Relaxed structures: I41md NbP(101) on Fm-3m CaSe(100)

7 cells of NbP(101) on 8 of CaSe(100), with [10-1] along [010]; the film is strained by +1.5% and −0.3% in the plane and −0.4% along its normal. The learned potential PET-MAD placed the film on the substrate, for up to three pairs of terminations. DFT then relaxed up to 6 Å on each side of the interface, with the rest of the substrate held and the rest of the film rigid, and the same atoms of each slab alone.

The interface (56 Ca, 56 Nb, 56 P and 56 Se atoms), relaxed in r2SCAN+rVV10:
224
Lattice="-8.3727 8.3727 0 -4.1864 -12.5591 0 0 0 46.08" pbc="T T F"
Se -6.279 -6.281 6.866
Se -2.093 -6.28 6.866
Se -10.466 -2.094 6.866
Se -6.279 -2.094 6.866
Se -2.093 -2.094 6.866
Se -6.279 2.092 6.866
Se -2.093 2.092 6.866
Se -6.279 6.279 6.866
Ca -4.186 -8.374 6.978
Ca -8.372 -4.187 6.978
Ca -4.186 -4.187 6.978
Ca -8.372 -0.001 6.978
Ca -4.186 -0.001 6.978
Ca 0.001 -0.001 6.978
Ca -8.372 4.185 6.978
Ca -4.186 4.185 6.978
Ca -6.279 -6.28 9.832
Ca -2.093 -6.28 9.832
Ca -10.466 -2.093 9.832
Ca -6.279 -2.093 9.832
Ca -2.093 -2.093 9.832
Ca -6.279 2.093 9.832
Ca -2.093 2.093 9.832
Ca -6.279 6.279 9.832
Se -4.188 -8.373 9.873
Se -8.374 -4.187 9.873
Se -4.188 -4.187 9.873
Se -8.374 -0.001 9.873
Se -4.188 -0.001 9.873
Se -0.002 -0.001 9.873
Se -8.374 4.186 9.873
Se -4.188 4.186 9.873
Ca -4.186 -8.373 12.811
Se -6.279 -6.28 12.811
Se -2.093 -6.28 12.811
Ca -8.373 -4.186 12.811
Ca -4.186 -4.186 12.811
Se -10.466 -2.093 12.811
Se -6.279 -2.093 12.811
Se -2.093 -2.093 12.811
Ca -8.373 0 12.811
Ca -4.186 0 12.811
Ca 0 0 12.811
Se -6.279 2.093 12.811
Se -2.093 2.093 12.811
Ca -8.373 4.186 12.811
Ca -4.186 4.186 12.811
Se -6.279 6.279 12.811
Se -4.186 -8.373 15.771
Ca -6.279 -6.28 15.771
Ca -2.093 -6.28 15.771
Se -8.373 -4.186 15.771
Se -4.186 -4.186 15.771
Ca -10.466 -2.093 15.771
Ca -6.279 -2.093 15.771
Ca -2.093 -2.093 15.771
Se -8.373 0 15.771
Se -4.186 0 15.771
Se 0 0 15.771
Ca -6.279 2.093 15.771
Ca -2.093 2.093 15.771
Se -8.373 4.186 15.771
Se -4.186 4.186 15.771
Ca -6.279 6.279 15.771
Ca -4.186 -8.373 18.731
Se -6.279 -6.28 18.731
Se -2.093 -6.28 18.731
Ca -8.373 -4.186 18.731
Ca -4.186 -4.186 18.731
Se -10.466 -2.093 18.731
Se -6.279 -2.093 18.731
Se -2.093 -2.093 18.731
Ca -8.373 0 18.731
Ca -4.186 0 18.731
Ca 0 0 18.731
Se -6.279 2.093 18.731
Se -2.093 2.093 18.731
Ca -8.373 4.186 18.731
Ca -4.186 4.186 18.731
Se -6.279 6.279 18.731
Ca -6.264 -2.123 21.649
Ca -2.067 2.064 21.648
Se -4.155 -8.406 21.698
Ca -6.262 -6.291 21.737
Se -8.365 -4.198 21.718
Se -4.153 -4.199 21.696
Ca -10.445 -2.125 21.655
Ca -2.064 -2.115 21.663
Se -8.364 -0.036 21.697
Se -4.156 -0.033 21.697
Ca -10.439 2.075 21.65
Ca -6.272 2.072 21.737
Se -8.363 4.176 21.716
Se -4.161 4.159 21.679
Ca -6.261 6.259 21.66
Se -8.351 8.351 21.751
Se -6.239 -2.125 24.456
Se -10.439 2.049 24.458
Se -2.057 2.055 24.467
Se -6.241 6.236 24.459
Ca -4.186 -4.3 24.649
Ca -4.133 4.131 24.595
Ca -4.128 -8.417 24.686
Ca -4.145 -0.06 24.684
Ca -8.264 -0.007 24.653
Ca -8.303 -4.246 24.781
Ca -8.32 4.116 24.772
Ca -8.303 8.295 24.788
Se -6.224 -6.333 24.904
Se -6.234 2.033 24.904
Se -2.058 -2.228 25.351
Se -10.326 -2.133 25.387
P -3.574 -8.42 27.5
P -8.864 -5.514 27.457
P -6.418 -3.209 27.472
P -4.169 -0.647 27.493
P -1.62 1.588 27.502
P -9.368 2.193 27.478
P -7.085 4.657 27.462
Nb -6.404 -5.671 27.755
Nb -6.908 2.199 27.75
Nb -3.953 -3.09 27.902
Nb -11.739 -2.522 27.857
Nb -1.694 -0.853 27.852
Nb -9.505 -0.267 27.89
Nb -4.669 4.633 28.037
Nb -5.665 -8.779 28.715
Nb -3.205 -6.317 28.695
Nb -8.574 -3.394 28.697
Nb -6.269 -1.011 28.699
Nb -3.809 1.443 28.715
Nb -9.202 4.356 28.695
Nb -6.833 6.807 28.698
P -4.899 -4.715 29.606
P -0.112 0.079 29.618
P -7.877 0.682 29.6
P -7.228 -7.083 29.682
P -2.449 -2.336 29.683
P -10.252 -1.766 29.681
P -5.506 3.01 29.685
P -4.142 -7.838 30.525
P -9.525 -4.853 30.535
P -7.138 -2.468 30.547
P -4.751 -0.075 30.527
P -10.121 2.92 30.548
P -7.737 5.311 30.532
P -2.35 2.319 30.563
Nb -4.046 -10.331 31.024
Nb -7.039 -4.943 31.025
Nb -4.642 -2.563 31.014
Nb -2.26 -0.17 31.024
Nb -10.028 0.426 31.013
Nb -7.647 2.822 31.025
Nb -5.239 5.207 31.014
Nb -6.308 -8.06 31.829
Nb -3.93 -5.67 31.812
Nb -1.529 -3.281 31.831
Nb -9.307 -2.687 31.832
Nb -6.92 -0.287 31.81
Nb -4.529 2.09 31.83
Nb -7.515 7.485 31.811
P -7.939 -6.445 32.887
P -5.547 -4.053 32.887
P -3.155 -1.661 32.887
P -10.929 -1.062 32.887
P -0.762 0.732 32.887
P -8.537 1.33 32.887
P -6.145 3.722 32.887
P -4.812 -7.179 33.685
P -2.42 -4.786 33.685
P -10.195 -4.188 33.685
P -7.803 -1.796 33.685
P -5.41 0.596 33.685
P -3.018 2.988 33.685
P -8.401 5.979 33.685
Nb -4.723 -9.659 34.203
Nb -7.713 -4.276 34.203
Nb -5.321 -1.884 34.203
Nb -2.929 0.508 34.203
Nb -10.703 1.106 34.203
Nb -8.311 3.498 34.203
Nb -5.919 5.891 34.203
Nb -6.967 -7.414 35.013
Nb -4.575 -5.022 35.013
Nb -2.183 -2.63 35.013
Nb -9.958 -2.031 35.013
Nb -7.565 0.361 35.013
Nb -5.173 2.753 35.013
Nb -8.163 8.135 35.013
P -3.228 -8.764 36.032
P -8.61 -5.774 36.032
P -6.218 -3.382 36.032
P -3.826 -0.989 36.032
P -1.434 1.403 36.032
P -9.208 2.001 36.032
P -6.816 4.393 36.032
P -5.474 -6.515 36.922
P -3.082 -4.122 36.922
P -10.857 -3.524 36.922
P -0.69 -1.73 36.922
P -8.464 -1.132 36.922
P -6.072 1.26 36.922
P -3.68 3.652 36.922
Nb -5.349 -9.032 37.418
Nb -2.957 -6.64 37.418
Nb -8.339 -3.65 37.418
Nb -5.947 -1.258 37.418
Nb -3.555 1.134 37.418
Nb -8.937 4.125 37.418
Nb -6.545 6.517 37.418
Nb -7.697 -6.684 38.054
Nb -5.305 -4.291 38.054
Nb -2.913 -1.899 38.054
Nb -10.688 -1.301 38.054
Nb -0.521 0.493 38.054
Nb -8.295 1.091 38.054
Nb -5.903 3.483 38.054
P -3.79 -8.214 39.256
P -9.172 -5.224 39.256
P -6.78 -2.832 39.256
P -4.388 -0.439 39.256
P -1.996 1.953 39.256
P -9.77 2.551 39.256
P -7.378 4.943 39.256

The strained slab of I41md NbP(101) alone (56 Nb and 56 P atoms), relaxed in r2SCAN+rVV10:
112
Lattice="-8.3727 8.3727 0 -4.1864 -12.5591 0 0 0 25.6" pbc="T T F"
P -3.411 -8.593 6.882
P -8.793 -5.603 6.882
P -6.401 -3.211 6.882
P -4.009 -0.818 6.882
P -1.617 1.574 6.882
P -9.392 2.172 6.882
P -6.999 4.564 6.882
Nb -6.364 -5.639 7.383
Nb -3.972 -3.247 7.383
Nb -11.746 -2.649 7.383
Nb -1.579 -0.855 7.383
Nb -9.354 -0.257 7.383
Nb -6.962 2.135 7.383
Nb -4.57 4.527 7.383
Nb -5.563 -8.831 8.133
Nb -3.171 -6.439 8.133
Nb -8.553 -3.449 8.133
Nb -6.161 -1.056 8.133
Nb -3.769 1.336 8.133
Nb -9.151 4.326 8.133
Nb -6.759 6.718 8.133
P -7.2 -7.197 9.134
P -4.808 -4.804 9.134
P -2.416 -2.412 9.134
P -10.191 -1.814 9.134
P -0.024 -0.02 9.134
P -7.799 0.578 9.134
P -5.406 2.97 9.134
P -4.081 -7.921 9.979
P -9.464 -4.931 9.979
P -7.072 -2.538 9.979
P -4.679 -0.146 9.979
P -2.287 2.246 9.979
P -10.062 2.844 9.979
P -7.67 5.236 9.979
Nb -3.983 -10.413 10.476
Nb -6.973 -5.03 10.476
Nb -4.581 -2.638 10.476
Nb -2.189 -0.246 10.476
Nb -9.963 0.352 10.476
Nb -7.571 2.744 10.476
Nb -5.179 5.137 10.476
Nb -6.251 -8.145 11.28
Nb -3.859 -5.752 11.28
Nb -1.466 -3.36 11.28
Nb -9.241 -2.762 11.28
Nb -6.849 -0.37 11.28
Nb -4.457 2.022 11.28
Nb -7.447 7.405 11.28
P -7.872 -6.523 12.347
P -5.48 -4.131 12.347
P -3.088 -1.739 12.347
P -10.863 -1.141 12.347
P -0.696 0.653 12.347
P -8.47 1.251 12.347
P -6.078 3.644 12.347
P -4.745 -7.257 13.146
P -2.353 -4.865 13.146
P -10.128 -4.267 13.146
P -7.736 -1.875 13.146
P -5.344 0.518 13.146
P -2.951 2.91 13.146
P -8.334 5.9 13.146
Nb -4.656 -9.737 13.664
Nb -7.646 -4.355 13.664
Nb -5.254 -1.962 13.664
Nb -2.862 0.43 13.664
Nb -10.636 1.028 13.664
Nb -8.244 3.42 13.664
Nb -5.852 5.812 13.664
Nb -6.901 -7.492 14.473
Nb -4.508 -5.1 14.473
Nb -2.116 -2.708 14.473
Nb -9.891 -2.11 14.473
Nb -7.499 0.282 14.473
Nb -5.106 2.675 14.473
Nb -8.097 8.057 14.473
P -3.161 -8.842 15.493
P -8.543 -5.852 15.493
P -6.151 -3.46 15.493
P -3.759 -1.068 15.493
P -1.367 1.324 15.493
P -9.141 1.923 15.493
P -6.749 4.315 15.493
P -5.407 -6.593 16.382
P -3.015 -4.201 16.382
P -10.79 -3.603 16.382
P -0.623 -1.809 16.382
P -8.398 -1.21 16.382
P -6.005 1.182 16.382
P -3.613 3.574 16.382
Nb -5.282 -9.111 16.878
Nb -2.89 -6.719 16.878
Nb -8.273 -3.728 16.878
Nb -5.88 -1.336 16.878
Nb -3.488 1.056 16.878
Nb -8.871 4.046 16.878
Nb -6.478 6.439 16.878
Nb -7.63 -6.762 17.514
Nb -5.238 -4.37 17.514
Nb -2.846 -1.978 17.514
Nb -10.621 -1.38 17.514
Nb -0.454 0.415 17.514
Nb -8.229 1.013 17.514
Nb -5.836 3.405 17.514
P -3.723 -8.292 18.717
P -9.106 -5.302 18.717
P -6.713 -2.91 18.717
P -4.321 -0.518 18.717
P -1.929 1.874 18.717
P -9.704 2.473 18.717
P -7.311 4.865 18.717

The interface (56 Ca, 56 Nb, 56 P and 56 Se atoms), relaxed in r2SCAN+rVV10:
224
Lattice="-8.3727 8.3727 0 -4.1864 -12.5591 0 0 0 44.8" pbc="T T F"
Se -6.279 -6.281 6.533
Se -2.093 -6.28 6.533
Se -10.466 -2.094 6.533
Se -6.279 -2.094 6.533
Se -2.093 -2.094 6.533
Se -6.279 2.092 6.533
Se -2.093 2.092 6.533
Se -6.279 6.279 6.533
Ca -4.186 -8.374 6.645
Ca -8.372 -4.187 6.645
Ca -4.186 -4.187 6.645
Ca -8.372 -0.001 6.645
Ca -4.186 -0.001 6.645
Ca 0.001 -0.001 6.645
Ca -8.372 4.185 6.645
Ca -4.186 4.185 6.645
Se -4.188 -8.373 9.539
Ca -6.279 -6.28 9.498
Ca -2.093 -6.28 9.498
Se -8.374 -4.187 9.539
Se -4.188 -4.187 9.539
Ca -10.466 -2.093 9.498
Ca -6.279 -2.093 9.498
Ca -2.093 -2.093 9.498
Se -8.374 -0.001 9.539
Se -4.188 -0.001 9.539
Se -0.002 -0.001 9.539
Ca -6.279 2.093 9.498
Ca -2.093 2.093 9.498
Se -8.374 4.186 9.539
Se -4.188 4.186 9.539
Ca -6.279 6.279 9.498
Ca -4.186 -8.373 12.477
Se -6.279 -6.28 12.477
Se -2.093 -6.28 12.477
Ca -8.373 -4.186 12.477
Ca -4.186 -4.186 12.477
Se -10.466 -2.093 12.477
Se -6.279 -2.093 12.477
Se -2.093 -2.093 12.477
Ca -8.373 0 12.477
Ca -4.186 0 12.477
Ca 0 0 12.477
Se -6.279 2.093 12.477
Se -2.093 2.093 12.477
Ca -8.373 4.186 12.477
Ca -4.186 4.186 12.477
Se -6.279 6.279 12.477
Se -4.186 -8.373 15.437
Ca -6.279 -6.28 15.437
Ca -2.093 -6.28 15.437
Se -8.373 -4.186 15.437
Se -4.186 -4.186 15.437
Ca -10.466 -2.093 15.437
Ca -6.279 -2.093 15.437
Ca -2.093 -2.093 15.437
Se -8.373 0 15.437
Se -4.186 0 15.437
Se 0 0 15.437
Ca -6.279 2.093 15.437
Ca -2.093 2.093 15.437
Se -8.373 4.186 15.437
Se -4.186 4.186 15.437
Ca -6.279 6.279 15.437
Ca -4.186 -8.373 18.397
Se -6.279 -6.28 18.397
Se -2.093 -6.28 18.397
Ca -8.373 -4.186 18.397
Ca -4.186 -4.186 18.397
Se -10.466 -2.093 18.397
Se -6.279 -2.093 18.397
Se -2.093 -2.093 18.397
Ca -8.373 0 18.397
Ca -4.186 0 18.397
Ca 0 0 18.397
Se -6.279 2.093 18.397
Se -2.093 2.093 18.397
Ca -8.373 4.186 18.397
Ca -4.186 4.186 18.397
Se -6.279 6.279 18.397
Ca -6.271 -10.455 21.281
Se -4.191 -8.383 21.317
Se -8.365 -4.184 21.316
Ca -6.295 -2.105 21.282
Se -4.183 -0.007 21.334
Ca -10.454 2.113 21.312
Se -8.378 4.187 21.325
Ca -6.301 6.264 21.309
Ca -6.276 -6.283 21.375
Se -4.214 -4.161 21.427
Ca -10.466 -2.101 21.375
Ca -2.078 -2.112 21.396
Se -8.35 -0.027 21.377
Se -0.03 0.025 21.427
Ca -6.295 2.105 21.367
Se -4.162 4.158 21.375
Ca -4.108 -8.342 24.221
Ca -8.414 -4.275 24.224
Ca -4.167 -0.027 24.2
Se -10.386 2.07 24.179
Se -6.269 2.076 24.24
Se -6.262 6.192 24.166
Se -6.288 -6.31 24.26
Se -10.442 -2.091 24.261
Se -2.099 -2.095 24.306
Ca -8.393 -8.345 24.421
Ca -8.407 0.011 24.425
Ca -8.364 4.174 24.359
Se -6.189 -10.465 24.612
Ca -4.082 -4.287 24.564
Se -6.292 -2.194 24.612
Ca -8.274 8.259 24.563
P -6.415 -9.839 26.872
P -3.984 -7.387 26.874
P -9.388 -4.419 26.87
P -6.932 -1.987 26.871
P -4.574 0.358 26.902
P -10.037 3.345 26.865
P -7.563 5.821 26.866
P -8.663 -7.538 27.546
P -9.238 0.257 27.547
P -3.908 -2.747 27.619
P -1.469 -0.308 27.625
P -6.254 -5.106 27.673
P -11.67 -2.148 27.667
P -6.859 2.642 27.672
Nb -6.163 -7.606 28.095
Nb -3.799 -5.219 28.14
Nb -11.555 -4.603 28.14
Nb -1.403 -2.814 28.082
Nb -9.168 -2.24 28.093
Nb -6.759 0.185 28.137
Nb -4.405 2.543 28.135
Nb -5.429 -10.749 28.941
Nb -3.025 -8.36 28.889
Nb -8.418 -5.377 28.888
Nb -6.025 -2.971 28.941
Nb -3.618 -0.6 28.927
Nb -9.028 2.41 28.861
Nb -6.627 4.813 28.862
P -7.06 -9.108 29.979
P -4.67 -6.747 29.987
P -2.268 -4.323 29.983
P -10.03 -3.732 29.986
P -7.668 -1.344 29.979
P -5.253 1.037 29.996
P -8.267 6.424 29.983
P -3.927 -9.85 30.809
P -9.321 -6.855 30.792
P -6.925 -4.474 30.809
P -4.526 -2.081 30.816
P -2.135 0.311 30.815
P -9.919 0.919 30.792
P -7.528 3.313 30.792
Nb -6.831 -6.962 31.311
Nb -4.436 -4.569 31.312
Nb -12.207 -3.966 31.312
Nb -2.039 -2.178 31.319
Nb -9.813 -1.571 31.312
Nb -7.43 0.819 31.31
Nb -5.034 3.213 31.31
Nb -6.096 -10.079 32.121
Nb -3.704 -7.687 32.121
Nb -9.086 -4.696 32.121
Nb -6.694 -2.304 32.121
Nb -4.302 0.088 32.121
Nb -9.684 3.078 32.121
Nb -7.292 5.471 32.121
P -7.724 -8.455 33.179
P -5.332 -6.063 33.179
P -2.94 -3.671 33.179
P -10.715 -3.073 33.179
P -0.548 -1.279 33.179
P -8.322 -0.68 33.179
P -5.93 1.712 33.179
P -4.64 -9.145 33.986
P -10.023 -6.155 33.986
P -7.63 -3.763 33.986
P -5.238 -1.371 33.986
P -2.846 1.022 33.986
P -10.621 1.62 33.986
P -8.228 4.012 33.986
Nb -4.533 -11.642 34.461
Nb -7.523 -6.26 34.461
Nb -5.131 -3.868 34.461
Nb -2.739 -1.476 34.461
Nb -10.513 -0.878 34.461
Nb -8.121 1.515 34.461
Nb -5.729 3.907 34.461
Nb -6.768 -9.409 35.354
Nb -4.376 -7.017 35.354
Nb -1.984 -4.625 35.354
Nb -9.759 -4.027 35.354
Nb -7.366 -1.635 35.354
Nb -4.974 0.758 35.354
Nb -7.964 6.14 35.354
P -8.431 -7.744 36.251
P -6.039 -5.352 36.251
P -3.646 -2.96 36.251
P -11.421 -2.361 36.251
P -1.254 -0.567 36.251
P -9.029 0.031 36.251
P -6.637 2.423 36.251
P -5.261 -8.523 37.346
P -2.869 -6.131 37.346
P -10.644 -5.533 37.346
P -8.252 -3.14 37.346
P -5.86 -0.748 37.346
P -3.467 1.644 37.346
P -8.85 4.634 37.346
Nb -5.11 -11.062 37.597
Nb -8.1 -5.68 37.597
Nb -5.708 -3.288 37.597
Nb -3.315 -0.896 37.597
Nb -11.09 -0.298 37.597
Nb -8.698 2.095 37.597
Nb -6.306 4.487 37.597
Nb -7.584 -8.596 38.289
Nb -5.192 -6.204 38.289
Nb -2.8 -3.812 38.289
Nb -10.574 -3.214 38.289
Nb -8.182 -0.822 38.289
Nb -5.79 1.571 38.289
Nb -8.78 6.953 38.289

The strained slab of I41md NbP(101) alone (56 Nb and 56 P atoms), relaxed in r2SCAN+rVV10:
112
Lattice="-8.3727 8.3727 0 -4.1864 -12.5591 0 0 0 25.6" pbc="T T F"
P -6.326 -9.862 7.099
P -3.933 -7.47 7.099
P -9.316 -4.48 7.099
P -6.924 -2.088 7.099
P -4.531 0.305 7.099
P -9.914 3.295 7.099
P -7.522 5.687 7.099
P -8.614 -7.565 7.884
P -6.222 -5.173 7.884
P -3.829 -2.781 7.884
P -11.604 -2.183 7.884
P -1.437 -0.389 7.884
P -9.212 0.209 7.884
P -6.82 2.602 7.885
Nb -6.123 -7.665 8.327
Nb -3.731 -5.273 8.327
Nb -11.506 -4.675 8.327
Nb -1.339 -2.881 8.327
Nb -9.113 -2.283 8.327
Nb -6.721 0.11 8.327
Nb -4.329 2.502 8.327
Nb -5.386 -10.792 9.118
Nb -2.993 -8.4 9.118
Nb -8.376 -5.41 9.118
Nb -5.984 -3.018 9.118
Nb -3.591 -0.626 9.118
Nb -8.974 2.365 9.118
Nb -6.582 4.757 9.118
P -7.024 -9.154 10.216
P -4.632 -6.762 10.216
P -2.24 -4.369 10.216
P -10.014 -3.771 10.216
P -7.622 -1.379 10.216
P -5.23 1.013 10.216
P -8.22 6.396 10.216
P -3.903 -9.88 11.049
P -9.286 -6.89 11.049
P -6.893 -4.498 11.049
P -4.501 -2.106 11.049
P -2.109 0.287 11.049
P -9.884 0.885 11.049
P -7.491 3.277 11.049
Nb -6.797 -6.989 11.554
Nb -4.405 -4.597 11.554
Nb -12.18 -3.999 11.554
Nb -2.013 -2.205 11.554
Nb -9.788 -1.607 11.554
Nb -7.395 0.785 11.554
Nb -5.003 3.178 11.554
Nb -6.063 -10.114 12.362
Nb -3.671 -7.722 12.362
Nb -9.053 -4.731 12.362
Nb -6.661 -2.339 12.362
Nb -4.269 0.053 12.362
Nb -9.651 3.043 12.362
Nb -7.259 5.436 12.362
P -7.691 -8.49 13.419
P -5.299 -6.098 13.419
P -2.907 -3.706 13.419
P -10.681 -3.108 13.419
P -0.514 -1.313 13.419
P -8.289 -0.715 13.419
P -5.897 1.677 13.419
P -4.607 -9.18 14.227
P -9.989 -6.19 14.227
P -7.597 -3.798 14.227
P -5.205 -1.406 14.227
P -2.813 0.987 14.227
P -10.587 1.585 14.227
P -8.195 3.977 14.227
Nb -4.5 -11.677 14.702
Nb -7.49 -6.295 14.702
Nb -5.098 -3.903 14.702
Nb -2.705 -1.511 14.702
Nb -10.48 -0.912 14.702
Nb -8.088 1.48 14.702
Nb -5.696 3.872 14.702
Nb -6.735 -9.444 15.595
Nb -4.343 -7.052 15.595
Nb -1.951 -4.66 15.595
Nb -9.725 -4.062 15.595
Nb -7.333 -1.669 15.595
Nb -4.941 0.723 15.595
Nb -7.931 6.105 15.595
P -8.398 -7.779 16.491
P -6.005 -5.387 16.491
P -3.613 -2.994 16.491
P -11.388 -2.396 16.491
P -1.221 -0.602 16.491
P -8.996 -0.004 16.491
P -6.603 2.388 16.491
P -5.228 -8.558 17.586
P -2.836 -6.166 17.586
P -10.611 -5.568 17.586
P -8.219 -3.175 17.586
P -5.826 -0.783 17.586
P -3.434 1.609 17.586
P -8.816 4.599 17.586
Nb -5.076 -11.097 17.837
Nb -8.066 -5.715 17.837
Nb -5.674 -3.323 17.837
Nb -3.282 -0.931 17.837
Nb -11.057 -0.332 17.837
Nb -8.665 2.06 17.837
Nb -6.272 4.452 17.837
Nb -7.551 -8.631 18.53
Nb -5.159 -6.239 18.53
Nb -2.766 -3.847 18.53
Nb -10.541 -3.249 18.53
Nb -8.149 -0.857 18.53
Nb -5.757 1.536 18.53
Nb -8.747 6.918 18.53
